Relaxed crystal structures

Mn2GeC (P63/mmc), relaxed in PBEsol:
{"group": "P6_3/mmc", "cell": {"a": 2.911, "c": 11.65}, "sites": [["Mn", "4f", "1/3", "2/3", 0.0845], ["Ge", "2d", "1/3", "2/3", 0.75], ["C", "2a", 0, 0, 0]]}

Ti4MnC5 (I4/m), relaxed in r2SCAN:
{"group": "I4/m", "cell": {"a": 6.768, "c": 4.313}, "sites": [["Mn", "2a", 0, 0, 0], ["Ti", "8h", 0.2011, 0.4008, 0], ["C", "2b", 0, 0, 0.5], ["C", "8h", 0.2965, 0.1005, 0]]}

Ta4MnC3 (P63/mmc), relaxed in r2SCAN:
{"group": "P6_3/mmc", "cell": {"a": 3.115, "c": 24.611}, "sites": [["Ta", "4f", "1/3", "2/3", 0.0543], ["Ta", "4e", 0, 0, 0.1554], ["Mn", "2c", "1/3", "2/3", 0.25], ["C", "2a", 0, 0, 0], ["C", "4f", "2/3", "1/3", 0.1067]]}

Ta4MnC3 (P63/mmc), no spin, relaxed in r2SCAN:
{"group": "P6_3/mmc", "cell": {"a": 3.107, "c": 23.28}, "sites": [["Ta", "4f", "1/3", "2/3", 0.0563], ["Ta", "4e", 0, 0, 0.1675], ["Mn", "2c", "1/3", "2/3", 0.25], ["C", "2a", 0, 0, 0], ["C", "4f", "2/3", "1/3", 0.1129]]}

Mo3MnC2 (Pc), relaxed in r2SCAN:
{"group": "Pn", "cell": {"a": 5.979, "b": 5.166, "c": 4.688, "beta": 89.24}, "sites": [["Mn", "2a", 0.125, 0.829, 0.25], ["Mo", "2a", 0.3892, 0.329, 0.2544], ["Mo", "2a", 0.8936, 0.3263, 0.2486], ["Mo", "2a", 0.6222, 0.8318, 0.2762], ["C", "2a", 0.3824, -0.0047, 0.0072], ["C", "2a", 0.1366, 0.4996, 0.5045]]}

TaMo2MnC2 (Pc), relaxed in r2SCAN:
{"group": "Pn", "cell": {"a": 6.012, "b": 5.221, "c": 4.73, "beta": 90.06}, "sites": [["Mn", "2a", 0.125, 0.8302, 0.25], ["Ta", "2a", 0.3859, 0.3233, 0.2583], ["Mo", "2a", 0.8918, 0.3249, 0.2447], ["Mo", "2a", 0.621, 0.8283, 0.2743], ["C", "2a", 0.3797, -0.0095, 0.0012], ["C", "2a", 0.1316, 0.5048, 0.5036]]}

WMo2MnC2 (Pc), relaxed in r2SCAN:
{"group": "Pn", "cell": {"a": 5.98, "b": 5.168, "c": 4.684, "beta": 89}, "sites": [["Mn", "2a", 0.125, 0.8293, 0.25], ["W", "2a", 0.3904, 0.3298, 0.2595], ["Mo", "2a", 0.8938, 0.326, 0.2549], ["Mo", "2a", 0.6248, 0.8318, 0.2802], ["C", "2a", 0.3848, -0.0026, 0.0127], ["C", "2a", 0.138, 0.502, 0.5077]]}

MoMnC (P21/c), relaxed in r2SCAN:
{"group": "P2_1/n", "cell": {"a": 5.869, "b": 5.135, "c": 4.634, "beta": 88.68}, "sites": [["Mn", "4e", 0.1184, 0.075, 0.2513], ["Mo", "4e", 0.6137, 0.0774, 0.2691], ["C", "4e", 0.3729, 0.2466, 0.0064]]}

V3MnC2 (Pc), relaxed in r2SCAN:
{"group": "Pn", "cell": {"a": 5.697, "b": 4.994, "c": 4.506, "beta": 89.91}, "sites": [["Mn", "2a", 0.125, 0.8245, 0.25], ["V", "2a", 0.3909, 0.3232, 0.2572], ["V", "2a", 0.8918, 0.3263, 0.2509], ["V", "2a", 0.6247, 0.8284, 0.2646], ["C", "2a", 0.379, -0.0036, 0.0062], ["C", "2a", 0.1361, 0.4998, 0.507]]}

MoMnC (P21/c), relaxed in PBEsol:
{"group": "P2_1/n", "cell": {"a": 5.729, "b": 5.007, "c": 4.553, "beta": 86.16}, "sites": [["Mn", "4e", 0.1156, 0.0769, 0.2548], ["Mo", "4e", 0.6199, 0.0823, 0.2614], ["C", "4e", 0.3707, 0.2523, 0.0153]]}

MoMnC (P2/m), relaxed in r2SCAN:
{"group": "P2/m", "cell": {"a": 4.649, "b": 2.984, "c": 5.03, "beta": 91.28}, "sites": [["Mn", "2m", 0.2459, 0, 0.3495], ["Mo", "2n", 0.7312, 0.5, 0.1516], ["C", "1a", 0, 0, 0], ["C", "1h", 0.5, 0.5, 0.5]]}

MoMnC (P4/mmm), relaxed in r2SCAN:
{"group": "P4/mmm", "cell": {"a": 3.001, "c": 4.016}, "sites": [["C", "1a", 0, 0, 0], ["Mn", "1b", 0, 0, 0.5], ["Mo", "1c", 0.5, 0.5, 0]]}
